Relaxed structures from a DFT study of these cases:
- interstitial F in W (Im-3m)
- off-center F on W's site in W (Im-3m)

They can include metastable forms and reference structures, such as a clean host or a free molecule. Learned potentials proposed many of the starting structures, and made any amorphous part.

A periodic cell (1 F and 216 W atoms), relaxed in r2SCAN:
217
Lattice="-9.507 9.507 9.507 9.507 -9.507 9.507 9.507 9.507 -9.507" pbc="T T T"
W 6.33 6.328 -6.33
W 9.501 9.5 -6.332
W 4.761 4.763 -4.762
W 7.925 4.752 -4.752
W 11.091 4.751 -4.752
W 14.257 4.752 -4.752
W 4.752 7.926 -4.752
W 7.92 7.921 -4.754
W 4.753 11.093 -4.752
W 7.92 11.091 -4.747
W 6.338 3.171 -3.171
W 9.507 3.17 -3.169
W 12.676 3.17 -3.169
W 6.34 6.34 -3.166
W 9.507 6.337 -3.168
W 3.169 9.509 -3.17
W 6.337 9.506 -3.168
W 9.506 9.505 -3.165
W 3.169 12.673 -3.17
W 6.337 12.672 -3.167
W 4.76 1.592 -1.59
W 7.926 1.587 -1.585
W 11.091 1.587 -1.585
W 14.257 1.587 -1.585
W 4.757 4.762 -1.586
W 7.923 4.755 -1.585
W 11.091 4.754 -1.585
W 1.584 7.931 -1.586
W 4.754 7.926 -1.585
W 7.922 7.922 -1.584
W 1.584 11.09 -1.585
W 4.754 11.089 -1.585
W 7.923 11.089 -1.583
W 1.584 14.248 -1.583
W 4.758 14.253 -1.587
W 9.516 0.002 0
W 12.667 0.002 0
F 1.584 0.792 0
W 3.188 3.22 0
W 6.346 3.17 0
W 9.509 3.17 0
W 12.674 3.17 0
W 15.837 3.17 0
W 6.339 6.34 0
W 9.507 6.337 0
W 0.001 6.351 0
W 3.168 6.351 0
W -0.001 9.508 0
W 3.17 9.508 0
W 6.338 9.506 0
W 9.506 9.505 0
W -0.002 12.668 0
W 3.171 12.668 0
W 6.339 12.672 0
W 3.172 15.816 0
W 7.928 -1.588 1.587
W 11.091 -1.583 1.584
W 14.255 -1.588 1.587
W -1.591 1.592 1.59
W 4.76 1.592 1.59
W 7.926 1.587 1.585
W 11.091 1.587 1.585
W 14.257 1.587 1.585
W 1.584 4.783 1.588
W 4.757 4.762 1.586
W 7.923 4.755 1.585
W 11.091 4.754 1.585
W -1.585 7.926 1.585
W 1.584 7.931 1.586
W 4.754 7.926 1.585
W 7.922 7.922 1.584
W -1.585 11.089 1.585
W 1.584 11.09 1.585
W 4.754 11.089 1.585
W 7.923 11.089 1.583
W 1.584 14.248 1.583
W 4.758 14.253 1.587
W 1.584 17.378 1.603
W 1.584 1.693 1.807
W 6.346 -3.179 3.177
W 9.509 -3.165 3.165
W 12.674 -3.165 3.165
W 3.175 -0.007 3.175
W 6.344 0.001 3.172
W 9.508 0.002 3.169
W 12.675 0.002 3.169
W 15.839 0.001 3.172
W -3.169 3.171 3.171
W -0.011 3.195 3.202
W 3.18 3.195 3.202
W 6.338 3.171 3.171
W 9.507 3.17 3.169
W 12.676 3.17 3.169
W -0.002 6.346 3.174
W 3.171 6.346 3.174
W 6.34 6.34 3.166
W 9.507 6.337 3.168
W -3.168 9.506 3.168
W 0 9.509 3.17
W 3.169 9.509 3.17
W 6.337 9.506 3.168
W 9.506 9.505 3.165
W -3.168 12.672 3.167
W 0 12.673 3.17
W 3.169 12.673 3.17
W 6.337 12.672 3.167
W -0.001 15.836 3.173
W 3.17 15.836 3.173
W 7.915 -4.744 4.745
W 11.091 -4.74 4.739
W 7.92 11.091 4.747
W 1.584 -1.586 4.762
W 4.756 -1.586 4.753
W 7.924 -1.581 4.755
W 11.091 -1.581 4.752
W 1.584 1.586 4.8
W 4.756 1.584 4.76
W 7.923 1.586 4.755
W 11.091 1.586 4.753
W -1.592 4.763 4.762
W 1.584 4.767 4.768
W 4.761 4.763 4.762
W 7.925 4.752 4.752
W 11.091 4.751 4.752
W 14.257 4.752 4.752
W -4.751 7.921 4.754
W -1.583 7.926 4.752
W 1.584 7.926 4.755
W 4.752 7.926 4.752
W 7.92 7.921 4.754
W -1.584 11.093 4.752
W 1.584 11.093 4.754
W 4.753 11.093 4.752
W 6.338 -6.336 6.336
W 3.169 -3.17 6.339
W 6.336 -3.167 6.341
W 9.505 -3.161 6.333
W 12.678 -3.161 6.333
W 3.17 -0.002 6.342
W 6.339 -0.001 6.339
W 9.507 0.002 6.337
W -0.002 3.172 6.344
W 3.171 3.172 6.344
W 6.339 3.165 6.34
W 9.507 3.166 6.337
W -3.161 6.328 6.33
W 0.002 6.342 6.342
W 3.167 6.342 6.342
W 6.33 6.328 6.33
W 9.506 6.329 6.334
W 12.677 6.329 6.334
W -6.332 9.5 6.332
W -3.163 9.508 6.335
W 0.001 9.509 6.338
W 3.168 9.509 6.338
W 6.332 9.508 6.335
W 9.501 9.5 6.332
W 7.916 -7.915 7.917
W 4.753 -4.752 7.922
W 7.919 -4.745 7.921
W 11.091 -4.724 7.919
W 1.584 -1.585 7.925
W 4.754 -1.585 7.923
W 7.922 -1.581 7.922
W 1.584 1.582 7.931
W 4.753 1.582 7.924
W 7.922 1.582 7.922
W -1.581 4.749 7.924
W 4.75 4.749 7.924
W 7.918 4.746 7.92
W 1.584 4.753 7.925
W -4.721 7.896 7.911
W -1.579 7.919 7.92
W 1.584 7.924 7.923
W 4.748 7.919 7.92
W 7.89 7.896 7.911
W 11.091 7.871 7.904
W 9.488 -6.287 9.507
W 3.169 -3.17 9.507
W 6.337 -3.167 9.507
W 3.17 -0.002 9.507
W 6.338 -0.001 9.507
W 0 3.167 9.507
W 3.169 3.167 9.507
W 6.337 3.165 9.507
W -3.155 6.324 9.507
W 0.003 6.338 9.507
W 3.166 6.338 9.507
W 6.324 6.324 9.507
W 9.504 6.309 9.507
W -6.116 9.398 9.507
W 9.285 9.398 9.507
W -3.123 9.505 9.507
W 6.291 9.505 9.507
W 4.753 -4.752 11.092
W 7.919 -4.745 11.093
W 1.584 -1.585 11.089
W 4.754 -1.585 11.091
W 1.584 1.582 11.083
W 4.753 1.582 11.09
W -1.581 4.749 11.09
W 4.75 4.749 11.09
W 7.918 4.746 11.094
W 1.584 4.753 11.089
W -4.721 7.896 11.103
W 7.89 7.896 11.103
W 3.169 -3.17 12.675
W 6.336 -3.167 12.673
W 3.17 -0.002 12.672
W -0.002 3.172 12.67
W 3.171 3.172 12.67
W 1.584 1.586 14.214
W 1.584 -1.586 14.252
W 4.756 1.584 14.254
W -0.011 3.195 15.812
W 3.18 3.195 15.812
W 1.584 1.693 17.207

A periodic cell (1 F and 215 W atoms), relaxed in r2SCAN:
216
Lattice="-9.507 9.507 9.507 9.507 -9.507 9.507 9.507 9.507 -9.507" pbc="T T T"
W 7.928 7.942 -7.928
W 7.888 11.054 -7.888
W 9.507 6.344 -6.342
W 6.345 6.351 -6.345
W 6.339 9.509 -6.339
W 9.507 9.487 -6.326
W 6.343 12.667 -6.343
W 4.754 4.753 -4.754
W 7.924 4.758 -4.757
W 11.09 4.758 -4.757
W 4.753 7.92 -4.753
W 4.753 11.089 -4.753
W 7.92 7.921 -4.744
W 6.336 3.17 -3.171
W 9.507 3.17 -3.171
W 12.678 3.17 -3.171
W 3.17 6.337 -3.17
W 6.336 6.336 -3.17
W 9.507 6.337 -3.168
W 3.168 9.509 -3.168
W 6.335 9.506 -3.168
W 3.168 12.685 -3.168
W 4.765 1.584 -1.585
W 7.924 1.584 -1.585
W 11.09 1.584 -1.585
W 14.249 1.584 -1.585
W 1.582 4.749 -1.582
W 4.75 4.75 -1.583
W 7.921 4.752 -1.585
W 11.093 4.752 -1.585
W 1.584 7.921 -1.584
W 4.752 7.921 -1.584
W 7.921 7.921 -1.583
W 1.584 11.094 -1.584
W 4.752 11.094 -1.585
W 1.583 14.264 -1.583
W 6.338 0 0
W 9.507 -0.001 0
W 12.676 0 0
F 0 1.05 0
W 0 3.235 0
W 3.165 3.152 0
W 6.337 3.168 0
W 9.507 3.168 0
W 12.677 3.168 0
W 15.849 3.152 0
W 0 6.349 0
W 3.168 6.335 0
W 6.336 6.337 0
W 9.507 6.337 0
W 0 9.513 0
W 3.168 9.507 0
W 6.336 9.507 0
W 0 12.691 0
W 3.167 12.679 0
W 0 15.89 0
W 1.579 -1.565 1.579
W 4.763 -1.586 1.587
W 7.924 -1.586 1.586
W 11.09 -1.586 1.586
W 14.251 -1.586 1.587
W 1.619 1.547 1.619
W 4.765 1.584 1.585
W 7.924 1.584 1.585
W 11.09 1.584 1.585
W 14.249 1.584 1.585
W -1.582 4.749 1.582
W 1.582 4.749 1.582
W 4.75 4.75 1.583
W 7.921 4.752 1.585
W 11.093 4.752 1.585
W -1.584 7.921 1.584
W 1.584 7.921 1.584
W 4.752 7.921 1.584
W 7.921 7.921 1.583
W -1.584 11.094 1.584
W 1.584 11.094 1.584
W 4.752 11.094 1.585
W -1.583 14.264 1.583
W 1.583 14.264 1.583
W 3.162 -3.156 3.162
W 6.337 -3.171 3.171
W 9.507 -3.17 3.171
W 12.677 -3.171 3.171
W 3.168 0.002 3.168
W 6.339 -0.001 3.172
W 9.507 0 3.171
W 12.675 -0.001 3.172
W 0 3.152 3.165
W 3.164 3.16 3.164
W 6.336 3.17 3.171
W 9.507 3.17 3.171
W 12.678 3.17 3.171
W -3.17 6.337 3.17
W 0 6.335 3.168
W 3.17 6.337 3.17
W 6.336 6.336 3.17
W 9.507 6.337 3.168
W -3.168 9.509 3.168
W 0 9.507 3.167
W 3.168 9.509 3.168
W 6.335 9.506 3.168
W -3.168 12.685 3.168
W 0 12.679 3.167
W 3.168 12.685 3.168
W -1.583 4.75 4.75
W 1.583 4.75 4.75
W 7.92 7.921 4.744
W 4.753 -4.753 4.753
W 7.924 -4.757 4.757
W 11.09 -4.757 4.757
W 1.587 -1.586 4.763
W 4.754 -1.587 4.754
W 7.923 -1.586 4.755
W 11.091 -1.586 4.755
W -1.585 1.584 4.765
W 1.585 1.584 4.765
W 4.754 1.582 4.754
W 7.922 1.587 4.755
W 11.092 1.587 4.755
W -4.754 4.753 4.754
W 4.754 4.753 4.754
W 7.924 4.758 4.757
W 11.09 4.758 4.757
W -4.753 7.92 4.753
W -1.584 7.921 4.752
W 1.584 7.921 4.752
W 4.753 7.92 4.753
W -4.753 11.089 4.753
W -1.585 11.094 4.752
W 1.585 11.094 4.752
W 4.753 11.089 4.753
W 3.171 -3.171 6.337
W 6.337 -3.17 6.337
W 9.507 -3.172 6.339
W 0 0 6.338
W 3.172 -0.001 6.339
W 6.339 0.002 6.339
W 9.507 0 6.339
W -3.171 3.17 6.336
W 0 3.168 6.337
W 3.171 3.17 6.336
W 6.339 3.178 6.339
W 9.507 3.172 6.34
W -3.17 6.336 6.336
W 0 6.337 6.336
W 3.17 6.336 6.336
W 9.507 6.344 6.342
W -6.345 6.351 6.345
W 6.345 6.351 6.345
W -6.339 9.509 6.339
W -3.168 9.506 6.335
W 0 9.507 6.336
W 3.168 9.506 6.335
W 6.339 9.509 6.339
W 9.507 9.487 6.326
W -6.343 12.667 6.343
W 6.343 12.667 6.343
W 4.757 -4.757 7.924
W 7.925 -4.758 7.925
W 1.586 -1.586 7.924
W 4.755 -1.586 7.923
W 7.923 -1.586 7.923
W -1.585 1.584 7.924
W 1.585 1.584 7.924
W 4.755 1.587 7.922
W 7.923 1.587 7.923
W -4.757 4.758 7.924
W -1.585 4.752 7.921
W 1.585 4.752 7.921
W 4.757 4.758 7.924
W 7.924 4.757 7.924
W -7.928 7.942 7.928
W -4.744 7.921 7.92
W -1.583 7.921 7.921
W 1.583 7.921 7.921
W 4.744 7.921 7.92
W 7.928 7.942 7.928
W -7.888 11.054 7.888
W 7.888 11.054 7.888
W 3.171 -3.17 9.507
W 6.339 -3.172 9.507
W 0 -0.001 9.507
W 3.171 0 9.507
W 6.339 0 9.507
W -3.171 3.17 9.507
W 0 3.168 9.507
W 3.171 3.17 9.507
W 6.34 3.172 9.507
W -6.342 6.344 9.507
W -3.168 6.337 9.507
W 0 6.337 9.507
W 3.168 6.337 9.507
W 6.342 6.344 9.507
W -6.326 9.487 9.507
W 6.326 9.487 9.507
W 4.757 -4.757 11.09
W 1.586 -1.586 11.09
W 4.755 -1.586 11.091
W -1.585 1.584 11.09
W 1.585 1.584 11.09
W 4.755 1.587 11.092
W -4.757 4.758 11.09
W -1.585 4.752 11.093
W 1.585 4.752 11.093
W 4.757 4.758 11.09
W 3.171 -3.171 12.677
W 0 0 12.676
W 3.172 -0.001 12.675
W -3.171 3.17 12.678
W 0 3.168 12.677
W 3.171 3.17 12.678
W -1.585 1.584 14.249
W 1.585 1.584 14.249
W 1.587 -1.586 14.251
W 0 3.152 15.849
